Relaxed structures: amorphous In12Te71S11Se6

A learned potential made each cell by melting and quenching, and DFT then relaxed it at 0 K.

A cell of the glass, with its volume free (12 In, 11 S, 6 Se and 71 Te atoms), relaxed in r2SCAN+rVV10:
100
Lattice="15.0044 0 0 0 15.0044 0 0 0 15.0044" pbc="T T T"
Te 11.051 4.264 0.089
In 7.271 1.546 0.292
Te 13.921 13.951 0.327
Te 1.924 7.963 0.56
In 3.323 2.354 0.851
Se 7.798 4.144 1.103
Te 10.104 9.956 1.095
Te 3.782 14.013 1.113
Te 13.384 7.397 1.229
S 9.168 0.238 1.422
S 4.149 4.742 1.413
Te 12.848 2.829 1.671
Te 0.235 11.478 1.975
Te 10.773 7.476 2.203
S 5.57 1.303 2.29
Te 5.254 7.994 2.512
Te 11.112 12.459 2.539
Te 1.169 4.833 2.695
Te 3.771 10.347 2.923
S 7.2 12.601 2.92
In 6.028 3.742 3.018
Te 1.635 2.134 3.239
Te 1.874 13.305 3.336
Te 13.468 4.989 3.423
Te 7.763 8.514 3.547
Te 9.955 2.906 3.701
Te 13.092 10.949 3.776
Te 12.748 14.966 3.96
In 7.125 14.939 4.065
In 5.408 11.859 4.634
In 8.912 11.835 4.69
Se 7.677 2.471 4.901
Te 2.165 6.719 5.014
Te 4.874 5.202 5.179
Te 14.549 7.846 5.321
Te 8.263 6.388 5.407
Se 10.574 9.955 5.461
S 8.973 14.107 5.729
S 5.264 14.19 5.672
Te 11.481 2.031 5.805
Te 3.664 2.629 5.761
Te 2.618 10.955 5.942
Te 13.783 13.378 6.014
Te 11.087 6.526 6.501
Se 6.959 10.821 6.464
Te 3.774 8.522 6.719
Te 2.468 14.903 6.655
Te 14.425 3.74 6.955
In 7.159 13.315 7.405
Te 14.882 0.403 7.616
Te 10.124 4.175 7.559
Te 13.833 6.436 7.609
Te 6.867 6.84 7.762
In 10.197 10.216 7.983
Te 5.511 2.475 8.087
Te 1.87 4.039 8.342
Te 14.496 10.572 8.574
Te 2.094 11.977 8.619
Te 8.637 1.097 8.673
Te 10.862 14.414 8.673
In 3.95 0.288 9.091
S 12.264 9.255 9.081
Se 9.265 12.383 9.154
Te 2.424 7.801 9.306
Te 8.821 8.069 9.412
Se 5.659 13.384 9.589
Te 12.824 2.132 9.708
Te 4.74 4.178 10.232
Te 3.457 10.121 10.282
Te 11.507 4.462 10.592
Te 0.607 4.143 10.785
S 2.451 0.534 11.011
Te 7.446 10.029 10.997
Te 7.324 0.301 11.076
Te 14.877 11.928 11.129
Te 12.017 0.158 11.517
Te 0.543 6.876 11.657
Te 12.054 9.13 11.68
Te 12.175 11.912 11.747
In 3.01 2.716 12.034
Te 7.68 4.48 11.962
Te 5.676 8.074 11.963
S 4.159 5.713 12.655
Te 8.913 2.068 12.84
Te 12.769 5.112 13.077
Te 9.329 6.439 13.222
Te 0.679 9.475 13.538
Te 0.968 13.886 13.478
Te 9.205 11.968 13.562
Te 13.463 1.237 13.746
Te 6.422 11.715 13.733
Te 5.722 14.432 13.695
S 4.955 2.281 13.849
In 1.99 5.73 13.911
S 1.552 3.237 14.139
In 5.776 4.784 14.383
Te 7.081 7.618 14.371
Te 10.115 14.499 14.384
Te 12.863 9.717 14.64
Te 2.695 11.937 14.568

A cell of the glass, with its volume free (12 In, 11 S, 6 Se and 71 Te atoms), relaxed in r2SCAN+rVV10:
100
Lattice="14.9393 0 0 0 14.9393 0 0 0 14.9393" pbc="T T T"
Te 14.839 9.552 0.075
S 6.415 4.638 0.152
Te 14.406 14.778 0.333
Te 2.728 6.688 0.356
Te 11.615 10.9 0.644
In 5.459 6.889 0.854
Te 3.641 10.117 0.87
Te 8.775 10.841 1.018
In 8.779 4.833 1.078
Te 12.321 1.382 1.387
Te 5.601 13.339 1.876
Te 3.043 2.005 2.02
Te 12.536 5.602 2.007
Te 9.169 2.337 2.318
Te 2.326 12.952 2.409
Te 5.843 2.031 2.452
Te 9.028 7.165 2.641
S 0.097 12.113 2.613
Te 13.858 3.224 2.85
Te 1.546 8.331 2.836
Te 5.744 10.546 2.863
Te 8.2 13.807 3.024
Te 12.076 9.925 3.178
Te 6.321 7.558 3.45
Se 11.408 14.105 3.587
Te 2.759 4.71 3.714
Te 2.703 0.187 4.239
Te 5.965 3.974 4.547
Te 14.731 0.563 4.606
Te 12.811 6.658 4.572
Te 0.241 10.455 4.573
Te 3.154 7.328 4.847
Te 7.876 11.723 4.762
Te 8.783 3.567 4.966
Te 11.794 1.001 5.292
Te 11.976 11.972 5.416
Te 2.919 11.334 5.467
Te 2.896 3.187 6.029
Se 6.031 0.389 6.056
Te 0.15 2.751 6.484
Te 11.934 4.903 6.499
Te 5.874 12.903 6.659
S 9.221 13.996 6.906
Te 14.711 8.632 7.047
Te 11.805 9.511 7.074
Te 9.356 5.734 7.168
Se 5.455 6.27 7.178
Te 1.308 13.488 7.206
Te 5.789 8.832 7.286
Te 8.932 10.043 7.713
Te 11.522 14.099 7.699
In 7.912 1.192 7.801
Te 3.274 9.891 7.91
Te 0.033 5.318 8.529
S 6.71 3.338 8.595
S 10.169 1.989 8.802
Te 14.577 0.179 8.892
Te 0.02 10.692 8.985
In 8.193 12.605 8.968
Te 3.448 13.571 9.022
Te 3.551 1.375 9.123
In 9.004 4.151 9.602
Te 11.686 7.721 9.57
Te 13.189 3.549 9.701
In 5.417 6.39 9.773
S 7.227 14.838 9.944
Te 2.296 4.989 10.083
Te 10.739 12.873 10.348
In 8.828 9.06 10.376
S 7.847 6.712 10.52
Te 3.186 7.854 10.737
Se 6.743 10.959 10.705
In 9.523 0.622 10.942
In 6.05 2.367 10.893
Te 14.342 13.272 10.938
Te 13.8 9.095 11.063
Te 11.499 5.245 11.19
Te 1.842 1.834 11.473
S 5.12 4.7 11.619
Te 3.837 10.594 11.739
Se 8.427 3.016 11.982
Te 12.231 1.111 12.201
Te 1.69 14.218 12.41
Te 0.15 6.007 12.501
S 9.711 9.789 12.602
Te 1.126 10.733 12.704
In 7.174 5.708 12.873
Te 4.921 0.891 13.111
In 7.816 11.493 13.121
Se 8.825 14.016 13.254
S 6.432 8.082 13.802
Te 11.835 3.286 13.865
S 9.612 6.031 13.87
Te 13.222 7.596 13.891
Te 0.279 3.703 14.059
Te 12.019 13.876 14.139
Te 4.989 12.01 14.163
Te 7.273 0.769 14.533
Te 3.058 4.021 14.511
In 8.82 8.322 14.651

A cell of the glass, with its volume free (12 In, 11 S, 6 Se and 71 Te atoms), relaxed in r2SCAN+rVV10:
100
Lattice="14.9874 0 0 0 14.9874 0 0 0 14.9874" pbc="T T T"
Te 12.934 8.784 0.136
In 1.742 13.789 0.074
Te 3.395 5.241 0.461
Te 11.959 12.987 0.63
Te 6.445 3.623 0.752
Te 6.848 7.402 0.954
Te 12.887 6.152 1.158
Te 9.538 7.271 1.405
Te 0.764 1.871 1.538
Te 6.909 13.946 1.517
Te 12.222 0.797 1.587
Te 14.565 12.407 1.643
Te 8.868 3.138 2.064
Te 0.369 9.095 2.113
Te 6.414 9.914 2.339
Te 3.26 9.25 2.392
Te 10.4 11.604 2.52
Te 2.737 12.533 2.508
Te 3.227 2.576 2.605
Te 0.217 6.348 2.694
Te 13.272 3.413 2.891
Te 8 1.106 3.675
Te 3.2 6.717 3.835
Te 5.789 12.778 3.784
Te 6.848 5.19 4.277
Te 9.466 8.211 4.331
Te 1.415 14.346 4.339
Te 12.373 11.802 4.51
Te 11.229 4.471 4.654
Te 6.816 8.639 4.923
Te 6.027 2.762 5.034
Te 2.362 3.679 5.078
Te 8.206 12.891 5.387
Se 11.97 0.748 5.455
Te 14.885 2.304 5.532
Te 0.606 11.194 5.536
Te 3.516 0.243 5.771
Te 0.107 8.548 6.32
Te 13.228 5.381 6.447
Te 2.776 7.774 6.38
Te 11.716 9.315 6.431
Te 8.705 5.705 6.501
Te 11.319 13.483 6.54
S 6.939 14.288 6.896
In 10.675 2.352 7.116
Te 4.211 12.922 7.297
S 8.423 3.494 7.46
Te 5.205 5.429 7.845
Te 9.016 10.698 7.835
Te 11.502 6.92 7.995
Te 1.731 11.901 7.969
Te 0.874 1.698 8.154
S 10.138 0.172 8.527
Te 2.925 4.102 8.668
S 5.627 1.644 8.8
Te 14.152 14.584 8.846
Te 5.727 8.474 9.02
S 11.897 3.274 9.107
Te 6.529 11.225 9.093
In 7.717 0.251 9.236
Te 0.74 6.005 9.201
Te 12.756 10.95 9.207
In 6.886 3.869 9.735
In 11.978 0.875 10.215
Te 10.272 9.975 10.28
Se 8.765 5.826 10.354
Te 2.816 9.101 10.45
Te 13.448 7.931 10.465
S 8.533 2.127 10.923
Te 14.657 4.074 10.87
S 2.024 1.44 11.029
In 4.478 1.682 11.003
S 7.22 13.599 11.033
Te 3.178 12.562 11.234
In 0.797 14.082 11.187
In 10.471 3.862 11.298
Te 7.197 9.244 11.409
Te 3.193 6.552 11.574
Te 13.653 11.656 11.805
Se 5.43 3.915 12.011
Se 11.731 13.81 11.971
Te 0.419 9.265 12.148
Te 12.613 5.859 12.198
S 12.409 2.297 12.306
In 9.235 13.387 12.494
Te 7.779 6.67 12.589
Te 5.484 14.929 12.947
In 7.43 2.334 13.316
Te 1.077 4.664 13.361
In 1.559 1.93 13.527
Te 10.761 7.844 13.483
Se 14.825 14.886 13.499
Te 2.602 11.426 13.649
S 9.618 3.887 13.765
Te 8.803 10.903 13.864
Te 3.621 7.654 14.087
S 8.91 0.249 14.214
In 10.919 1.769 14.288
Se 3.659 0.827 14.696
Te 6.293 11.715 14.744

A cell of the glass, with its volume free (12 In, 11 S, 6 Se and 71 Te atoms), relaxed in r2SCAN+rVV10:
100
Lattice="14.9606 0 0 0 14.9606 0 0 0 14.9606" pbc="T T T"
Te 6.574 14.098 0.263
Te 9.069 3.233 0.409
Te 4.478 8.989 0.581
S 0.188 0.804 0.724
Te 2.84 4.718 0.76
Te 2.127 10.421 1.042
Te 10.649 12.925 1.023
In 12.734 1.465 1.134
Te 0.05 7.377 1.189
Te 2.58 13.174 1.429
Te 11.173 9.741 1.502
Te 11.444 6.844 1.634
In 0.92 2.964 1.855
S 13.449 3.751 1.937
Te 5.418 2.014 2.451
Te 5.01 4.821 2.538
Te 5.464 12.908 2.632
Te 8.121 1.911 2.686
Se 9.216 6.271 2.703
Te 8.224 9.947 2.841
Te 11.258 14.871 2.95
Te 13.689 11.672 3.159
Te 8.118 12.536 3.743
Te 0.606 13.631 3.753
Te 4.393 7.555 3.959
Te 0.253 9.408 4.057
S 0.965 2.283 4.283
In 13.69 3.484 4.537
Te 3.745 10.716 4.534
S 11.213 2.705 4.63
Te 1.727 6.639 4.612
S 13.974 5.955 4.697
In 9.882 4.815 4.866
S 7.373 4.844 5.077
Te 8.656 8.526 5.284
Te 4.376 14.725 5.682
Te 7.033 0.757 5.807
Te 2.662 3.75 5.809
Te 1.763 12.756 6.207
In 6.235 6.858 6.335
Te 13.591 9.194 6.374
S 10.906 6.373 6.501
Te 5.63 11.282 6.457
Te 10.989 14.235 6.746
In 6.569 3.3 6.952
Te 8.849 10.647 7.029
In 13.375 5.792 7.129
In 11.527 2.068 7.242
S 13.743 3.21 7.174
Se 4.58 5.013 7.438
Te 0.254 14.84 7.44
Te 3.209 1.489 7.461
Te 4.494 8.942 7.557
S 9.352 3.254 7.736
Te 1.367 6.52 7.902
Te 0.615 9.184 8.357
Te 13.077 13.293 8.371
Te 8.548 14.358 8.441
Te 11.031 9.885 8.549
S 7.739 6.697 8.716
In 10.004 5.53 8.768
Te 3.413 12.417 9.107
Se 6.45 2.807 9.579
Se 12.513 6.049 9.645
S 11.657 1.657 9.893
In 9.084 2.097 10.125
Te 5.016 8.266 10.186
Te 0.804 2.827 10.325
Te 5.811 13.888 10.338
Te 1.172 13.481 10.361
Te 7.234 11.412 10.467
In 13.065 3.631 10.551
In 7.009 5.152 10.635
Te 9.516 8.869 10.71
Te 9.749 12.979 10.705
Te 1.615 5.909 10.76
Te 13.282 10.556 11.097
Te 2.421 8.68 11.23
Se 9.468 4.567 11.328
Te 4.332 2.047 11.539
Te 12.433 14.426 12.092
Te 8.081 0.318 12.224
Te 14.306 8.065 12.217
Se 5.284 6.119 12.363
Te 10.932 10.503 12.546
Te 1.28 11.976 12.744
Te 0.43 1.86 13.07
Te 6.571 2.51 13.272
Te 5.619 10.282 13.292
Te 12.921 3.884 13.442
Te 3.725 13.12 13.523
Te 3.03 1.042 13.765
Te 10.937 1.525 13.833
Te 0.355 5.743 13.813
Te 10.692 6.271 13.904
Te 8.56 8.12 13.933
Te 12.974 12.938 14.372
Te 7.697 11.678 14.542
Te 6.544 6.323 14.589
Te 13.733 9.394 14.746

A cell of the glass, with its volume free (12 In, 11 S, 6 Se and 71 Te atoms), relaxed in r2SCAN+rVV10:
100
Lattice="15.0122 0 0 0 15.0122 0 0 0 15.0122" pbc="T T T"
Te 2.284 2.342 0.282
Te 7.935 12.083 0.256
Te 2.279 6.171 0.421
Te 10.08 6.258 0.695
Te 14.677 3.458 0.936
Te 2.242 9.871 0.863
Te 10.604 3.552 1.016
Te 13.514 0.787 1.147
Te 4.921 9.155 1.143
Te 10.611 12.604 1.225
Te 2.198 14.775 1.346
Te 4.484 5.067 1.849
Te 12.803 9.283 1.945
Te 8.048 9.714 1.888
Te 10.087 0.234 1.976
Te 13.131 6.598 2.017
Te 13.515 12.811 2.138
Te 5.369 14.918 2.109
Te 2.338 11.781 3.075
Te 0.803 5.848 3.31
Te 10.446 9.871 3.381
Te 4.639 7.634 3.457
Te 7.854 0.312 3.61
Te 5.024 12.241 3.624
Te 7.174 4.192 3.735
Te 10.261 3.543 3.874
Te 13.886 0.983 3.993
S 4.687 1.183 4.075
Te 7.628 6.896 4.232
Te 2.164 0.975 4.358
Te 3.123 4.498 4.362
Te 10.517 6.832 4.537
Te 13.073 3.505 4.592
Te 1.387 8.308 4.851
Te 7.999 12.481 4.997
Te 4.824 9.955 5.469
Te 12.706 12.677 5.606
Te 1.524 13.561 5.699
Te 14.105 7.174 5.992
Te 7.531 9.917 6.229
Te 7.259 2.252 6.653
Te 1.167 10.516 6.932
Te 9.951 2.765 6.96
Te 11.135 10.964 7.059
Te 10.971 7.067 7.174
Te 1.998 4.809 7.288
Te 4.759 4.287 7.41
Te 5.41 13.599 7.429
Te 12.92 14.778 7.422
Te 9.361 13.211 7.607
Se 1.396 2.365 7.816
Te 13.901 9.287 7.757
Te 0.581 14.247 8.4
Te 7.183 0.369 8.839
Te 5.451 7.728 8.784
In 7.247 11.417 8.823
S 12.581 2.401 9.235
Te 9.234 4.382 9.193
Se 4.729 10.197 9.154
S 14.258 5.35 9.338
Te 3.581 13.401 9.543
S 8.999 9.806 9.908
Te 11.451 13.405 9.902
In 15 2.887 9.953
In 11.927 4.828 10.066
Te 1.905 7.895 10.118
Te 4.928 3.728 10.176
S 11.656 7.433 10.416
In 7.349 8.123 10.773
In 14.185 7.46 10.86
In 11.431 1.072 11.007
Se 13.616 10.279 11.045
S 7.162 12.742 11.018
Se 0.262 0.414 11.084
Te 8.784 2.001 11.165
In 2.9 5.434 11.227
Te 4.523 0.667 11.516
Te 0.798 11.489 11.518
In 5.062 11.322 11.591
S 1.168 3.788 12.081
Te 8.503 5.908 12.057
In 8.742 10.979 12.24
S 10.627 12.734 12.293
S 11.854 4.285 12.576
Te 2.442 9.37 12.57
Te 13.414 0.273 12.849
In 11.315 6.966 12.917
Se 6.533 9.503 12.881
In 12.255 11.005 13.244
In 14.2 4.644 13.385
Te 4.172 6.732 13.375
S 13.948 7.157 13.385
Te 8.332 0.19 13.458
Te 4.715 13.596 13.47
Te 4.935 2.683 13.55
S 10.458 9.327 13.652
Se 2.24 13.436 14.081
Te 7.473 6.194 14.644
Te 14.519 11.905 14.724
Te 7.463 2.394 14.796

A cell of the glass, with its volume free (12 In, 11 S, 6 Se and 71 Te atoms), relaxed in r2SCAN+rVV10:
100
Lattice="15.0003 0 0 0 15.0003 0 0 0 15.0003" pbc="T T T"
Te 11.568 2.886 0.011
Te 2.748 14.041 0.307
Te 13.753 14.756 0.824
Te 2.889 4.14 0.985
Te 6.738 2.891 1.15
Te 2.666 8.197 1.094
S 14.098 9.206 1.1
Te 9.952 14.544 1.236
In 11.931 10.586 1.347
Te 14.505 2.418 1.375
Te 9.033 11.863 1.433
Te 5.188 13.818 1.643
Te 8.183 5.834 1.744
Te 12.378 6.456 2.1
Te 5.194 9.086 2.235
S 2.409 6.039 2.456
Te 8.556 8.635 2.486
Te 10.743 4.239 2.7
Te 14.905 13.02 2.7
Te 4.566 2.652 2.842
Se 12.604 12.162 3.47
Te 11.134 8.394 3.674
Te 13.059 2.682 3.819
Te 10.795 14.533 3.824
Te 4.821 6.675 4.032
Te 9.247 11.279 4.194
Te 2.894 10.119 4.396
Te 9.102 1.786 4.525
Te 6.523 0.801 4.592
Se 1.42 2.055 4.838
Te 14.569 8.146 4.833
Te 6.577 11.875 4.946
Te 3.451 12.731 5.157
Te 0.294 10.742 5.284
Te 8.034 4.935 5.419
Te 7.028 7.552 5.552
Te 1.491 4.419 5.927
Te 13.353 4.763 5.871
Te 4.348 4.31 5.977
Te 0.884 0.45 6.792
Te 11.938 13.662 6.994
Te 4.423 9.288 7.083
Te 11.787 2.816 7.168
Te 0.937 7.358 7.201
S 9.482 10.284 7.176
Te 6.552 1.443 7.508
Te 9.37 14.97 7.479
In 9.802 4.817 7.618
S 10.612 7.155 7.716
In 7.346 11.642 7.686
Te 4.949 14.095 7.89
Te 2.875 11.427 8.092
Te 5.485 5.547 8.267
Se 13.455 10.017 8.359
Se 14.217 6.049 8.524
In 11.162 11.401 8.809
Te 1.798 2.11 8.878
In 8.76 8.498 8.934
S 0.521 13.269 8.862
Se 6.249 9.672 9.128
In 13.308 14.622 9.292
In 12.374 7.892 9.496
Te 8.64 13.274 9.583
Te 3.378 6.577 9.653
Te 12.267 2.16 10.105
Te 8.898 3.946 10.127
Te 2.114 9.87 10.383
In 14.622 11.392 10.44
Te 6.548 1.806 10.506
S 10.469 9.578 10.58
Te 4.478 14.831 10.591
Te 7.629 6.396 10.661
S 12.384 12.69 10.786
Te 0.915 0.189 10.882
Te 2.661 4.361 11.256
Te 11.866 6.173 11.758
Te 14.161 4.624 12.099
Te 9.864 0.064 12.265
S 13.827 9.641 12.346
Te 5.493 12.516 12.288
Te 5.149 4.024 12.463
In 2.883 11.626 12.522
S 0.651 12.807 12.524
Te 5.363 8.286 12.571
In 11.518 10.937 12.69
Te 12.459 1.019 12.871
Te 0.983 2.003 13.182
Te 9.155 12.576 13.211
Te 8.991 3.166 13.784
Te 3.669 1.315 13.891
Te 8.707 5.911 14.012
In 12.99 7.867 14.084
Te 6.165 10.288 14.261
In 14.883 10.948 14.34
Te 0.062 5.995 14.356
Te 4.683 6.162 14.379
Se 10.675 9.053 14.451
S 12.75 12.309 14.6
Te 6.573 0.323 14.818
S 2.36 10.641 14.79
